Relaxed surfaces of AlIn3N4 (Pmn21)

Miller indices refer to the conventional cell with roughly a = 6.9 Å, b = 6.0 Å, c = 5.5 Å. A slab's termination, or an adsorbate's site, needn't be the most stable one. Unless it was free, the lattice is the bulk crystal's, which may come from another functional.

A (010) slab (4 Al, 12 In and 16 N atoms), relaxed in r2SCAN:
32
Lattice="5.546 0 0 0 6.8507 0 0 0 24.1891" pbc="T T F"
N 3.387 1.849 7.243
N 3.387 5.002 7.243
In 5.415 1.739 7.42
In 5.415 5.111 7.42
In 2.806 0 8.086
N 0.92 3.425 8.109
Al 2.816 3.425 8.05
N 0.655 0 8.347
N 3.41 3.425 9.912
N 3.678 0 10.142
In 0.026 3.425 10.137
Al 0.007 0 10.176
N 0.638 1.564 11.042
N 0.638 5.287 11.042
In 2.812 1.713 11.051
In 2.812 5.137 11.051
In 0.039 1.712 13.138
N 3.411 1.862 13.147
N 3.411 4.989 13.147
In 0.039 5.139 13.138
N 0.905 3.425 14.047
Al 2.78 3.425 14.013
In 2.799 0 14.052
N 0.637 0 14.277
N 3.429 3.425 15.842
Al 0.043 0 16.139
N 3.693 0 16.08
In 0.033 3.425 16.103
In 2.642 1.686 16.769
In 2.642 5.165 16.769
N 0.614 1.577 16.946
N 0.614 5.274 16.946

A (110) slab (6 Al, 18 In and 24 N atoms), relaxed in r2SCAN:
48
Lattice="5.546 0 0 0 9.0638 0 0 0 26.9593" pbc="T T F"
N 0.636 8.55 7.227
In 2.664 8.264 7.37
N 3.41 6.338 7.647
In 5.445 6.659 7.672
N 0.651 2.4 8.355
In 2.692 2.533 8.417
Al 0.042 0.67 8.557
N 3.68 0.668 8.573
N 0.906 5.778 9.328
Al 2.793 5.776 9.326
In 0.031 3.866 9.721
N 3.418 4.031 9.731
N 0.609 0.02 10.321
In 2.789 9.022 10.478
N 3.398 6.967 10.707
In 0.03 7.058 10.846
In 2.788 3.282 11.696
N 0.624 3.382 11.78
In 0.029 1.315 11.949
N 3.399 1.231 12.108
In 2.796 6.461 12.716
N 0.628 6.306 12.789
Al 0.011 4.542 13.14
N 3.67 4.563 13.169
N 0.897 0.62 13.791
Al 2.784 0.641 13.82
In 0.023 7.785 14.244
N 3.401 7.941 14.17
N 0.626 3.952 14.852
In 2.803 3.867 15.01
N 3.397 1.801 15.179
In 0.015 1.9 15.263
In 2.803 7.188 16.113
N 0.625 7.279 16.252
In 0.016 5.224 16.481
N 3.382 5.162 16.639
N 0.645 1.151 17.228
In 2.804 1.317 17.238
Al 0.02 8.47 17.633
N 3.679 8.468 17.632
N 0.907 4.515 18.387
Al 2.815 4.512 18.402
In 5.465 2.65 18.542
N 3.424 2.783 18.604
In 2.672 7.587 19.288
N 0.637 7.909 19.313
In 5.437 5.982 19.59
N 3.409 5.696 19.733

A (120) slab (8 Al, 24 In and 32 N atoms), relaxed in r2SCAN:
64
Lattice="5.546 0 0 0 14.9314 0 0 0 26.1079" pbc="T T F"
N 3.415 3.8 7.258
In 5.44 4.107 7.37
N 0.647 6.03 7.529
In 2.672 5.708 7.588
N 3.389 0.942 8.561
Al 2.811 2.699 8.657
N 0.914 2.756 8.68
In 5.421 0.937 8.751
Al 0.047 6.767 9.146
N 3.687 6.759 9.169
N 0.655 8.486 9.431
In 2.695 8.591 9.53
N 3.385 12.466 10.001
In 5.422 12.644 10.128
In 2.803 14.508 10.061
N 0.648 14.618 10.29
N 3.402 3.483 10.359
In 0.035 3.561 10.555
N 0.619 5.633 10.648
In 2.801 5.505 10.773
In 0.037 9.431 11.196
N 3.428 9.617 11.236
N 0.917 11.378 11.432
Al 2.803 11.409 11.412
Al 0.006 0.404 11.975
N 3.671 0.39 11.952
N 0.632 2.192 12.14
In 2.814 2.336 12.095
In 0.044 6.337 12.627
N 3.406 6.217 12.721
In 2.796 8.316 12.854
N 0.633 8.377 13.003
N 3.406 12.056 13.105
In 0.023 12.117 13.254
N 0.633 14.216 13.387
In 2.817 14.096 13.481
In 0.041 3.166 14.013
N 3.405 3.31 13.968
Al 2.779 5.097 14.133
N 0.898 5.112 14.156
Al 0.03 9.024 14.696
N 3.69 9.056 14.676
N 0.655 10.817 14.872
In 2.81 11.003 14.911
In 0.028 14.929 15.335
N 3.392 14.8 15.46
In 2.808 1.941 15.553
N 0.629 2.019 15.749
N 3.421 5.816 15.818
In 0.03 5.925 16.047
In 2.649 7.789 15.98
N 0.612 7.967 16.107
In 5.469 11.842 16.578
N 3.428 11.948 16.677
N 0.914 13.674 16.939
Al 2.82 13.666 16.962
N 3.687 2.746 17.428
In 2.648 4.564 17.357
Al 0.038 2.803 17.451
N 0.616 4.56 17.547
In 5.445 14.725 18.52
N 3.42 14.403 18.579
In 2.667 1.395 18.738
N 0.642 1.702 18.85

A (100) slab (4 Al, 12 In and 16 N atoms), relaxed in r2SCAN with the first 16 atoms held:
32
Lattice="5.546 0 0 0 5.9346 0 0 0 26.4734" pbc="T T F"
N 0.614 1.904 10.595
In 2.784 1.957 10.749
In 0.011 3.977 10.731
N 3.387 4.031 10.885
N 3.392 0.781 12.453
In 0.015 0.93 12.453
N 0.887 4.899 12.453
Al 2.774 4.922 12.453
N 3.387 4.031 14.021
In 2.784 1.957 14.156
In 0.011 3.977 14.175
N 0.614 1.904 14.31
Al 0.001 1.013 15.878
N 3.66 1.035 15.878
In 2.788 5.005 15.878
N 0.619 5.153 15.878
N 3.39 4.062 7.174
In 2.687 2.118 7.447
N 0.638 1.928 7.475
In 5.437 3.873 7.451
Al 0.016 1.024 8.988
N 3.67 1.036 8.999
In 2.788 5.018 9.002
N 0.629 5.164 9
N 0.633 1.895 17.452
In 0.041 3.946 17.631
In 2.796 1.967 17.659
N 3.419 4.019 17.733
Al 2.67 5.131 19.012
In 5.47 0.737 19.152
N 3.424 0.802 19.328
N 0.928 4.877 19.324

A (010) slab (6 Al, 18 In and 24 N atoms), relaxed in r2SCAN with the first 16 atoms held:
48
Lattice="5.546 0 0 0 6.8507 0 0 0 30.1237" pbc="T T F"
In 0.011 1.703 13.105
In 0.011 5.147 13.105
N 3.387 1.857 13.158
N 3.387 4.993 13.158
N 0.887 3.425 14.026
Al 2.774 3.425 14.049
In 2.788 0 14.132
N 0.619 0 14.281
N 3.392 3.425 15.843
In 0.015 3.425 15.992
Al 0.001 0 16.075
N 3.66 0 16.097
N 0.614 1.568 16.966
In 2.784 1.722 17.019
In 2.784 5.129 17.019
N 0.614 5.283 16.966
N 3.371 1.849 7.242
N 3.371 5.001 7.242
In 5.399 1.739 7.41
In 5.399 5.111 7.41
In 2.791 0 8.087
N 0.904 3.425 8.101
Al 2.801 3.425 8.051
N 0.639 0 8.337
N 3.391 3.425 9.915
N 3.661 0 10.141
In 0.008 3.425 10.124
Al 5.535 0 10.163
N 0.624 1.563 11.029
N 0.624 5.288 11.029
In 2.801 1.712 11.066
In 2.801 5.139 11.066
In 0.028 1.714 19.058
N 3.397 1.863 19.095
N 3.397 4.988 19.095
In 0.028 5.137 19.058
In 2.781 0 20
N 0.888 3.425 19.983
Al 2.762 3.425 19.961
N 0.618 0 20.209
N 3.412 3.425 21.787
N 3.677 0 22.022
In 0.018 3.425 22.036
Al 0.028 0 22.072
In 2.626 1.686 22.714
In 2.626 5.165 22.714
N 0.598 1.576 22.882
N 0.598 5.275 22.882
